Relaxed structures from a DFT study of an O vacancy near the interface of amorphous HfO2 on amorphous In3GaZn2O8

They can include metastable forms and reference structures, such as a clean host or a free molecule. Learned potentials proposed many of the starting structures, and made any amorphous part.

A reaction's end (Ga10H2Hf40In30O159Zn20, charge +2), relaxed in r2SCAN:
261
Lattice="11 0 0 0 11 0 0 0 26.6804" pbc="T T T"
O 7.895 0.976 -0.002
In 1.7 9.249 0.223
O 4.34 5.789 0.342
O 5.004 0.061 0.551
Ga 0.825 4.115 0.726
O 3.461 8.315 0.758
In 9.617 1.861 0.936
O 10.473 5.404 0.92
Zn 4.979 1.927 1.081
O 0.405 7.782 1.121
O 7 5.351 1.435
Zn 6.877 7.437 1.433
O 7.341 9.679 1.491
O 8.83 7.381 1.611
In 9.565 9.427 1.766
In 1.865 0.955 1.938
O 0.577 2.63 1.91
O 1.931 5.107 1.94
O 0.664 10.225 1.859
In 4.811 9.568 1.996
Zn 7.152 0.51 2.095
In 3.631 6.566 2.111
O 3.528 2.178 2.432
Zn 5.88 4.158 2.384
In 8.871 5.279 2.35
Ga 0.709 6.472 2.42
O 9.166 0.437 2.466
O 6.378 2.314 2.507
O 9.122 3.211 2.794
O 5.354 7.667 2.791
O 3.074 10.471 3.022
Zn 3.01 3.854 3.214
O 2.083 7.362 3.343
O 4.594 5.061 3.46
O 5.693 10.803 3.581
O 10.464 5.979 3.67
In 1.46 9.271 3.65
Zn 4.165 0.947 3.921
Zn 7.684 2.435 3.95
In 0.008 3.31 3.949
O 10.228 9.123 3.878
O 0.634 1.186 4.228
O 7.881 5.658 4.28
In 9.845 0.135 4.481
In 5.762 6.591 4.646
In 9.19 7.429 4.63
O 1.812 4.05 4.666
O 7.236 8.155 4.901
O 7.946 0.722 4.996
In 6.583 10.019 5.263
O 3.297 1.632 5.475
O 7.147 3.174 5.694
O 9.908 3.658 5.652
O 3.773 6.873 5.694
Ga 8.271 4.651 5.814
O 1.825 9.457 5.765
In 1.494 0.754 6.119
In 2.565 5.235 6.138
H 4.607 9.44 6.218
O 6.297 5.665 6.427
O 9.896 7.861 6.54
Ga 3.322 8.47 6.478
O 10.537 10.946 6.516
Zn 5.765 3.858 6.945
In 7.563 1.444 7.001
Zn 0.262 9.098 7.003
Ga 3.776 2.107 7.178
O 7.133 10.392 7.211
O 5.541 1.786 7.444
O 3.787 3.969 7.378
O 8.848 5.247 7.476
O 1.094 5.429 7.532
H 3.783 10.83 7.478
In 10.644 3.895 7.676
O 3.028 0.361 7.786
O 0.98 2.101 7.844
Ga 9.153 6.991 7.943
O 9.101 2.307 8.067
Zn 6.285 6.239 8.212
O 2.795 8.14 8.208
In 10.304 0.559 8.563
O 7.583 7.574 8.777
O 0.542 9.783 8.841
O 6.333 4.198 8.876
Zn 1.502 6.7 8.976
In 7.02 9.656 9.124
O 10.453 7.018 9.265
Zn 5.385 1.213 9.404
Zn 1.882 2.018 9.543
In 2.641 9.725 9.624
O 4.934 10.317 9.635
O 7.275 1.202 9.654
O 3.902 2.411 9.736
In 8.046 3.383 9.734
In 4.369 4.441 9.697
O 9.065 10.041 9.682
O 10.094 4.213 9.799
O 5.251 6.486 9.859
O 2.671 5.617 10.229
Ga 10.521 8.796 10.242
O 10.459 1.232 10.511
O 2.284 0.452 10.705
O 1.388 8.026 10.684
Ga 9.835 5.905 10.767
In 7.035 7.058 11.06
In 8.529 0.58 11.235
O 8.042 5.258 11.157
In 3.747 7.177 11.192
O 6.676 9.091 11.186
O 1.643 2.947 11.257
O 9.201 7.668 11.311
Ga 5.169 10.101 11.616
O 8.463 2.691 11.742
In 10.571 3.044 11.677
O 3.542 9.156 11.655
Zn 0.769 0.385 11.9
In 3.573 1.879 11.906
O 4.103 4.057 12.01
O 10.824 9.683 12.039
In 2.038 4.783 12.135
O 5.435 0.895 12.187
O 10.887 5.239 12.169
O 5.414 6.747 12.557
In 1.345 8.345 12.795
Zn 8.043 4.215 12.906
O 8.086 10.708 13.028
O 2.614 6.588 13.143
In 9.139 8.806 13.095
O 10.787 1.503 13.167
Ga 4.992 5.079 13.261
O 2.578 0.961 13.522
O 5.236 9.861 13.672
O 6.392 4.06 13.784
O 10.713 7.503 13.858
O 1.22 3.913 13.951
O 7.737 7.65 14.01
Zn 5.891 8.043 14.014
Hf 6.371 0.442 14.246
Zn 3.388 10.361 14.339
O 9.219 4.55 14.393
Hf 10.969 5.588 14.39
Zn 9.78 0.702 14.717
Hf 1.183 2.01 14.712
O 2.261 8.75 14.661
O 4.301 5.283 14.976
O 5.178 1.927 15.081
O 8.075 0.417 15.407
Hf 3.146 6.999 15.373
O 0.493 10.926 15.361
Zn 8.276 6.726 15.569
O 10.444 2.409 15.682
O 4.908 7.977 15.676
Hf 5.812 3.894 15.777
O 1.483 5.918 15.821
O 2.462 2.382 16.226
O 9.986 5.953 16.239
O 5.848 10.773 16.176
O 3.109 10.722 16.276
O 7.477 2.796 16.359
Hf 9.251 3.855 16.434
O 6.934 5.459 16.368
Hf 1.363 9.735 16.688
Hf 4.332 1.206 16.858
O 7.643 7.962 17.029
Hf 5.813 8.95 17.217
Hf 7.786 0.924 17.337
O 4.656 3.409 17.342
O 2.506 7.836 17.275
O 10.801 8.293 17.369
O 0.133 4.126 17.587
Hf 0.642 6.42 17.66
O 9.483 10.697 17.66
Hf 2.014 3.327 17.915
O 9.232 2.097 18.244
O 8.618 4.659 18.205
O 5.941 1.285 18.321
Hf 7.068 6.029 18.345
Hf 9.043 8.818 18.332
O 5.305 7.402 18.431
O 4.485 9.923 18.523
O 7.223 10.037 18.523
O 1.287 10.681 18.47
O 3.355 1.889 18.676
O 2.182 5.195 18.713
O 0.886 2.149 19.122
Hf 10.479 0.578 19.235
O 5.974 4.825 19.343
Hf 5.23 3.01 19.449
Hf 10.041 3.696 19.436
Hf 3.605 8.164 19.384
O 10.672 5.889 19.498
O 8.335 7.202 19.482
O 1.488 7.733 19.736
O 10.008 9.495 19.995
Hf 5.897 10.721 20.044
Hf 2.497 0.684 20.095
O 6.817 2.444 20.51
Hf 1.521 5.795 20.642
O 4.509 1.051 20.734
O 9.816 1.959 20.706
O 8.706 4.518 20.734
O 3.619 6.59 20.662
O 2.712 9.719 20.74
O 5.077 9.054 20.913
O 0.63 0.197 21.004
O 0.482 4.008 21.033
O 4.278 3.704 21.145
Hf 9.284 6.367 21.137
Hf 0.696 9.086 21.193
O 7.332 10.685 21.385
O 2.291 1.938 21.718
O 0.092 6.996 21.88
Hf 7.479 3.494 21.994
Hf 0.309 2.16 22.077
O 8.016 7.631 22.088
Hf 4.387 5.502 22.222
O 6.401 5.215 22.386
O 2.248 5.647 22.541
Hf 3.893 9.148 22.593
Hf 4.139 2.162 22.656
Hf 8.198 9.543 22.659
O 1.95 8.574 22.827
O 10.209 9.425 22.795
O 4.193 0.041 23.125
O 8.848 5.389 23.088
O 6.178 2.372 23.268
O 8.877 2.627 23.288
O 4.79 7.388 23.286
O 4.022 4.064 23.634
O 0.594 0.687 23.723
O 0.421 3.268 23.811
Hf 7.244 6.602 23.796
Hf 1.335 6.876 23.824
O 7.263 8.663 24.262
O 8.589 10.934 24.269
Hf 9.71 4.221 24.54
O 3.2 1.844 24.561
Hf 7.505 1.725 24.688
Hf 10.49 10.274 24.683
O 10.918 5.92 24.918
O 3.702 9.214 24.876
O 6.112 0.203 24.955
O 5.738 5.805 24.996
O 2.787 6.321 25.065
O 0.549 8.515 25.232
Hf 4.104 0.133 25.266
Hf 1.162 1.919 25.259
O 8.047 3.513 25.521
O 8.382 6.277 25.503
Hf 3.854 4.354 25.602
Hf 4.475 7.402 25.588
Hf 7.266 9.885 26.058
O 10.814 0.602 26.194
O 10.601 3.154 26.202
O 9.27 9.169 26.234
O 2.173 3.518 26.292
Zn 6.782 4.739 26.298
O 5.288 3.205 26.389
Hf 10.015 7.12 26.361
O 2.354 0.323 26.507
O 6.032 8.301 26.545

A reaction's end (Ga10H2Hf40In30O159Zn20, charge +2), relaxed in r2SCAN:
261
Lattice="11 0 0 0 11 0 0 0 26.6804" pbc="T T T"
O 7.934 0.983 0.025
In 1.707 9.268 0.23
O 4.373 5.765 0.329
O 5.027 0.127 0.557
Ga 0.865 4.079 0.742
O 3.453 8.284 0.728
O 10.537 5.401 0.934
In 9.68 1.843 0.977
Zn 5.018 2.002 1.1
O 0.413 7.807 1.151
O 7.01 5.319 1.449
Zn 6.912 7.398 1.424
O 7.425 9.67 1.463
O 8.859 7.342 1.634
In 9.584 9.413 1.792
O 0.608 2.619 1.946
In 4.855 9.534 1.885
O 0.671 10.252 1.89
Zn 7.18 0.556 1.972
In 1.912 0.962 1.962
O 1.978 5.062 1.954
In 3.671 6.548 2.091
In 8.896 5.237 2.342
Ga 0.738 6.432 2.387
O 9.184 0.444 2.532
O 3.562 2.212 2.457
O 6.415 2.348 2.561
Zn 5.953 4.197 2.558
O 9.175 3.189 2.815
O 5.393 7.671 2.78
O 3.129 10.42 2.944
Zn 3.031 3.874 3.284
O 2.114 7.304 3.32
O 5.804 10.796 3.418
O 4.597 5.106 3.532
In 1.507 9.216 3.599
O 10.534 5.884 3.669
Zn 4.262 0.914 3.788
O 10.209 9.109 3.882
Zn 7.769 2.408 4.004
In 0.054 3.405 4.024
O 0.808 1.273 4.311
O 7.897 5.628 4.258
In 10.028 0.187 4.483
In 9.249 7.345 4.609
In 5.718 6.669 4.693
O 1.9 4.047 4.795
O 7.3 8.11 4.942
In 6.885 10.038 4.951
O 8.114 0.72 5.159
O 3.685 1.113 5.568
O 7.034 3.11 5.711
O 9.801 3.656 5.651
O 3.785 7.196 5.727
O 1.629 9.342 5.681
Ga 8.086 4.658 5.875
In 1.699 0.761 6.2
In 2.605 5.415 6.195
O 6.313 5.591 6.366
O 10.616 0.001 6.516
O 9.802 7.845 6.544
Ga 3.003 8.571 6.691
Zn 5.461 3.731 6.862
O 6.306 10.429 6.937
Ga 4.635 0.371 6.981
Zn 0.116 9.125 6.99
In 7.494 1.495 7.108
O 3.845 4.479 7.518
O 8.775 5.203 7.548
O 0.983 5.462 7.456
H 5.401 8.302 7.479
O 3.182 10.373 7.469
O 5.465 1.858 7.595
In 10.646 3.876 7.617
O 1.033 2.018 7.867
Ga 9.102 6.966 7.963
H 4.936 8.084 8.028
O 9.104 2.322 8.111
Zn 6.268 6.133 8.188
O 2.701 7.901 8.36
In 10.389 0.582 8.554
O 7.517 7.595 8.727
O 6.323 4.157 8.838
O 0.556 9.757 8.816
Zn 1.398 6.58 9.032
In 6.95 9.685 9.075
O 10.402 7.024 9.273
O 7.258 0.882 9.421
Zn 2.033 2.068 9.502
Zn 5.407 1.347 9.59
In 8.118 3.627 9.641
In 4.297 4.494 9.589
In 2.638 9.684 9.594
O 9.066 9.988 9.556
O 4.908 10.391 9.624
O 10.173 4.268 9.787
O 3.94 2.479 9.915
O 5.245 6.469 9.877
Ga 10.515 8.813 10.239
O 2.608 5.61 10.302
O 10.431 1.194 10.51
O 2.292 0.447 10.642
Ga 9.859 5.968 10.815
O 1.282 8.011 10.758
In 7.01 7.089 11.033
In 8.498 0.565 11.126
O 8.068 5.307 11.145
In 3.718 7.151 11.211
O 6.646 9.116 11.154
O 1.616 2.935 11.254
O 9.17 7.711 11.323
O 8.392 2.699 11.569
In 10.548 3.032 11.609
O 3.526 9.14 11.614
Ga 5.134 10.117 11.585
Zn 0.79 0.411 11.873
In 3.562 1.927 11.972
O 5.446 0.918 12.136
O 4.045 4.075 12.124
O 10.786 9.739 12.06
In 2.016 4.765 12.184
O 10.864 5.234 12.199
O 5.414 6.767 12.568
In 1.298 8.363 12.824
Zn 8.044 4.169 12.861
O 8.055 10.777 12.966
O 10.768 1.544 13.146
In 9.115 8.86 13.097
O 2.594 6.606 13.19
Ga 4.995 5.105 13.283
O 2.535 0.947 13.514
O 5.199 9.896 13.648
O 6.404 4.072 13.772
O 10.668 7.513 13.874
O 1.2 3.925 13.994
Zn 5.862 8.079 14
O 7.716 7.74 14.05
Hf 6.368 0.449 14.219
Zn 3.365 10.367 14.349
O 9.191 4.547 14.377
Hf 10.942 5.597 14.396
Zn 9.755 0.717 14.664
Hf 1.148 2.016 14.717
O 2.225 8.768 14.687
O 4.323 5.305 15.012
O 5.165 1.929 15.05
O 8.074 0.368 15.385
Hf 3.133 6.998 15.37
O 0.469 10.939 15.357
Zn 8.267 6.743 15.554
O 10.406 2.403 15.682
O 4.884 8.008 15.665
Hf 5.818 3.89 15.76
O 1.466 5.932 15.83
O 2.451 2.389 16.218
O 9.962 5.947 16.243
O 5.845 10.782 16.169
O 7.472 2.765 16.337
O 3.094 10.735 16.284
Hf 9.223 3.86 16.427
O 6.969 5.432 16.362
Hf 1.343 9.741 16.672
Hf 4.335 1.212 16.846
O 7.63 7.945 17.042
Hf 5.806 8.95 17.208
Hf 7.785 0.9 17.317
O 4.679 3.392 17.332
O 2.502 7.838 17.29
O 10.793 8.286 17.367
O 0.117 4.117 17.582
Hf 0.634 6.418 17.662
O 9.484 10.681 17.655
Hf 1.995 3.318 17.91
O 8.605 4.637 18.216
O 5.944 1.274 18.317
O 9.215 2.074 18.256
Hf 7.065 6.024 18.339
Hf 9.036 8.807 18.332
O 5.296 7.392 18.414
O 4.486 9.914 18.524
O 7.223 10.031 18.517
O 1.28 10.675 18.469
O 3.351 1.891 18.669
O 2.174 5.184 18.709
O 0.874 2.139 19.12
Hf 10.47 0.564 19.236
O 5.968 4.822 19.343
Hf 5.235 3.001 19.437
Hf 10.034 3.677 19.433
Hf 3.591 8.153 19.359
O 10.668 5.875 19.503
O 8.332 7.186 19.486
O 1.477 7.72 19.736
O 10.005 9.482 19.997
Hf 5.903 10.713 20.041
Hf 2.495 0.673 20.081
O 6.813 2.433 20.515
Hf 1.523 5.781 20.639
O 3.618 6.582 20.645
O 4.509 1.042 20.723
O 9.813 1.948 20.716
O 8.712 4.505 20.744
O 2.713 9.708 20.732
O 5.085 9.05 20.914
O 0.631 0.187 21.003
O 0.486 3.994 21.034
O 4.279 3.694 21.134
Hf 9.292 6.354 21.133
Hf 0.699 9.076 21.189
O 7.341 10.669 21.387
O 2.297 1.924 21.712
O 0.099 6.983 21.886
Hf 7.489 3.472 21.997
Hf 0.317 2.15 22.074
O 8.03 7.619 22.098
Hf 4.401 5.496 22.197
O 6.417 5.2 22.39
O 2.264 5.639 22.536
Hf 4.147 2.153 22.64
Hf 3.902 9.15 22.583
Hf 8.198 9.532 22.669
O 1.955 8.573 22.828
O 10.209 9.414 22.797
O 4.223 0.041 23.121
O 8.874 5.372 23.098
O 6.189 2.359 23.277
O 8.886 2.609 23.304
O 4.774 7.378 23.28
O 4.04 4.064 23.62
O 0.607 0.672 23.724
O 0.433 3.25 23.817
Hf 7.281 6.574 23.802
Hf 1.352 6.867 23.816
O 7.266 8.634 24.279
O 8.6 10.914 24.292
O 3.207 1.836 24.546
Hf 9.732 4.207 24.551
Hf 7.513 1.73 24.702
Hf 10.51 10.256 24.68
O 10.944 5.908 24.921
O 3.736 9.224 24.874
O 6.145 0.187 24.967
O 5.772 5.814 25
O 2.805 6.311 25.065
O 0.578 8.502 25.238
Hf 4.135 0.144 25.265
Hf 1.18 1.901 25.258
O 8.063 3.519 25.528
O 8.414 6.281 25.519
Hf 3.868 4.34 25.584
Hf 4.488 7.396 25.561
Hf 7.311 9.859 26.044
O 10.838 0.579 26.201
O 10.627 3.138 26.219
O 9.306 9.144 26.232
O 5.317 3.165 26.314
O 2.202 3.494 26.292
Zn 6.763 4.705 26.32
Hf 10.05 7.111 26.364
O 2.38 0.322 26.515
O 6.009 8.332 26.591

A reaction's end (Ga10H2Hf40In30O159Zn20, charge +2), relaxed in r2SCAN:
261
Lattice="11 0 0 0 11 0 0 0 26.6804" pbc="T T T"
O 7.921 0.973 0.011
O 4.351 5.761 0.335
In 1.706 9.268 0.253
O 5.042 0.085 0.548
Ga 0.851 4.094 0.733
O 3.451 8.275 0.737
O 10.527 5.414 0.93
In 9.661 1.848 0.95
Zn 4.967 1.956 1.069
O 0.391 7.815 1.15
O 6.99 5.323 1.426
Zn 6.896 7.399 1.417
O 7.396 9.662 1.484
O 8.845 7.347 1.619
In 9.588 9.402 1.793
O 0.57 2.637 1.918
In 4.852 9.518 1.908
O 0.676 10.243 1.923
Zn 7.174 0.543 1.966
In 1.87 0.973 1.963
O 1.947 5.054 1.994
In 3.657 6.532 2.106
In 8.868 5.268 2.323
O 3.529 2.204 2.427
Zn 5.892 4.148 2.427
Ga 0.726 6.455 2.391
O 9.188 0.431 2.494
O 6.369 2.301 2.528
O 9.119 3.209 2.771
O 5.388 7.646 2.792
O 3.129 10.427 2.93
Zn 2.994 3.841 3.309
O 2.105 7.323 3.319
O 4.587 5.044 3.484
O 5.769 10.772 3.491
O 10.529 5.871 3.674
In 1.541 9.244 3.666
Zn 4.232 0.91 3.783
Zn 7.723 2.411 3.942
O 10.235 9.096 3.898
In 10.973 3.464 3.971
O 0.709 1.348 4.24
O 7.898 5.634 4.246
In 10.023 0.168 4.459
In 5.772 6.565 4.656
In 9.288 7.338 4.68
O 1.857 3.898 4.852
O 8.09 0.708 5.045
O 7.307 8.064 4.952
In 6.902 9.984 4.958
O 3.467 1.322 5.456
O 7.035 3.084 5.682
O 9.781 3.654 5.656
O 3.861 6.945 5.713
O 1.819 9.28 5.737
Ga 8.083 4.651 5.854
In 1.496 1.335 6.201
In 2.63 5.257 6.234
O 6.306 5.506 6.369
H 4.467 9.764 6.438
O 10.657 0.099 6.506
O 9.85 8.002 6.564
Ga 3.238 8.434 6.553
Ga 4.126 0.438 6.898
Zn 5.5 3.604 6.859
In 7.652 1.495 6.995
Zn 0.289 9.225 6.964
O 7.058 10.251 7.144
H 6.194 10.657 7.329
O 5.567 1.428 7.385
O 8.814 5.336 7.438
O 1.018 5.589 7.444
O 3.819 4.181 7.504
In 10.582 4.037 7.673
O 2.643 0.318 7.897
O 0.865 2.331 7.938
Ga 9.14 7.07 7.947
O 9.111 2.333 8.1
Zn 6.361 6.051 8.19
O 2.86 8.095 8.295
In 10.401 0.617 8.575
O 6.341 4.022 8.766
O 7.529 7.546 8.758
O 0.502 9.758 8.85
Zn 1.464 6.714 8.998
In 7.066 9.588 9.248
O 10.414 7.017 9.279
Zn 2.128 1.96 9.387
Zn 5.434 1.264 9.476
O 7.318 1.103 9.605
In 4.319 4.432 9.577
In 2.616 9.783 9.556
O 5.02 10.316 9.556
O 9.072 10.014 9.678
In 8.032 3.372 9.755
O 10.055 4.245 9.792
O 5.293 6.378 9.849
O 4.009 2.408 9.877
O 2.65 5.631 10.221
Ga 10.521 8.786 10.255
O 10.453 1.193 10.53
O 2.313 0.452 10.738
O 1.333 8.014 10.699
Ga 9.804 5.906 10.783
In 6.997 7.001 11.092
In 3.759 7.164 11.128
In 8.554 0.561 11.243
O 1.658 2.957 11.177
O 8.016 5.22 11.169
O 9.151 7.653 11.321
O 6.631 9.032 11.258
In 10.609 3.03 11.612
O 3.542 9.139 11.564
Ga 5.141 10.099 11.608
O 8.476 2.667 11.732
Zn 0.788 0.378 11.897
In 3.566 1.912 11.943
O 4.06 4.065 12.068
In 2.027 4.78 12.112
O 10.799 9.686 12.058
O 5.443 0.88 12.18
O 10.867 5.227 12.171
O 5.376 6.745 12.564
In 1.332 8.331 12.792
Zn 8.048 4.169 12.916
O 8.067 10.694 13.024
In 9.122 8.791 13.102
O 10.795 1.509 13.157
O 2.593 6.586 13.161
Ga 4.968 5.079 13.276
O 2.58 0.971 13.547
O 5.194 9.859 13.67
O 6.388 4.072 13.789
O 1.218 3.914 13.948
O 10.697 7.492 13.862
O 7.713 7.653 14.028
Zn 5.867 8.048 14.004
Hf 6.36 0.425 14.232
O 9.204 4.556 14.404
Hf 10.965 5.578 14.384
Zn 3.366 10.363 14.353
Zn 9.776 0.706 14.699
Hf 1.174 2.022 14.707
O 2.239 8.755 14.667
O 4.303 5.285 15.004
O 5.183 1.921 15.077
O 8.072 0.417 15.396
Hf 3.135 6.989 15.36
O 0.482 10.931 15.369
Zn 8.274 6.714 15.566
O 10.431 2.411 15.68
O 4.893 7.977 15.677
Hf 5.814 3.89 15.774
O 1.477 5.911 15.826
O 2.459 2.38 16.226
O 9.985 5.946 16.248
O 5.846 10.762 16.174
O 3.103 10.718 16.293
O 7.476 2.79 16.367
Hf 9.245 3.855 16.437
O 6.942 5.446 16.378
Hf 1.352 9.732 16.679
Hf 4.334 1.202 16.851
O 7.64 7.949 17.036
Hf 5.812 8.938 17.21
Hf 7.787 0.914 17.327
O 4.661 3.4 17.346
O 2.502 7.827 17.284
O 10.797 8.285 17.371
O 0.131 4.115 17.593
Hf 0.638 6.413 17.656
O 9.483 10.685 17.659
Hf 2.012 3.317 17.916
O 8.617 4.647 18.22
O 5.941 1.273 18.317
O 9.232 2.082 18.251
Hf 7.066 6.021 18.349
Hf 9.04 8.809 18.333
O 5.303 7.389 18.428
O 4.488 9.909 18.528
O 7.225 10.029 18.523
O 1.284 10.669 18.476
O 3.356 1.881 18.675
O 2.181 5.185 18.716
O 0.886 2.137 19.127
Hf 10.477 0.566 19.234
Hf 5.234 2.997 19.439
Hf 10.043 3.682 19.436
O 5.977 4.816 19.358
Hf 3.596 8.152 19.362
O 10.673 5.878 19.506
O 8.335 7.192 19.488
O 1.482 7.724 19.74
O 10.007 9.483 20
Hf 5.905 10.709 20.042
Hf 2.498 0.669 20.086
O 6.82 2.427 20.509
Hf 1.524 5.783 20.638
O 4.514 1.041 20.73
O 9.816 1.947 20.712
O 8.717 4.508 20.747
O 3.62 6.584 20.652
O 2.717 9.706 20.738
O 5.089 9.048 20.919
O 0.633 0.186 21.007
O 0.488 3.994 21.037
O 4.28 3.691 21.137
Hf 9.291 6.358 21.134
Hf 0.7 9.076 21.189
O 7.34 10.674 21.392
O 2.299 1.922 21.716
O 0.098 6.986 21.889
Hf 7.485 3.475 21.987
Hf 0.318 2.148 22.07
O 8.024 7.622 22.096
Hf 4.398 5.494 22.199
O 6.412 5.201 22.389
O 2.261 5.64 22.537
Hf 4.145 2.152 22.643
Hf 3.902 9.143 22.583
Hf 8.201 9.534 22.667
O 1.955 8.572 22.831
O 10.213 9.413 22.803
O 4.208 0.036 23.124
O 8.863 5.382 23.099
O 6.188 2.359 23.271
O 8.886 2.611 23.289
O 4.783 7.374 23.283
O 4.035 4.059 23.621
O 0.605 0.673 23.728
O 0.436 3.252 23.81
Hf 7.264 6.583 23.795
Hf 1.347 6.868 23.814
O 7.264 8.644 24.276
O 8.602 10.918 24.287
Hf 9.731 4.203 24.534
O 3.209 1.838 24.558
Hf 7.514 1.722 24.687
Hf 10.509 10.258 24.685
O 10.931 5.912 24.914
O 3.728 9.213 24.875
O 6.136 0.187 24.954
O 5.756 5.807 25
O 2.797 6.306 25.064
O 0.572 8.505 25.248
Hf 4.126 0.131 25.26
Hf 1.178 1.906 25.257
O 8.065 3.508 25.519
O 8.396 6.287 25.518
Hf 3.864 4.338 25.584
Hf 4.476 7.39 25.57
Hf 7.294 9.863 26.047
O 10.841 0.582 26.206
O 10.618 3.147 26.201
O 9.292 9.153 26.238
O 5.31 3.174 26.34
O 2.192 3.506 26.293
Zn 6.778 4.71 26.292
Hf 10.037 7.117 26.351
O 2.379 0.318 26.52
O 6.008 8.322 26.581
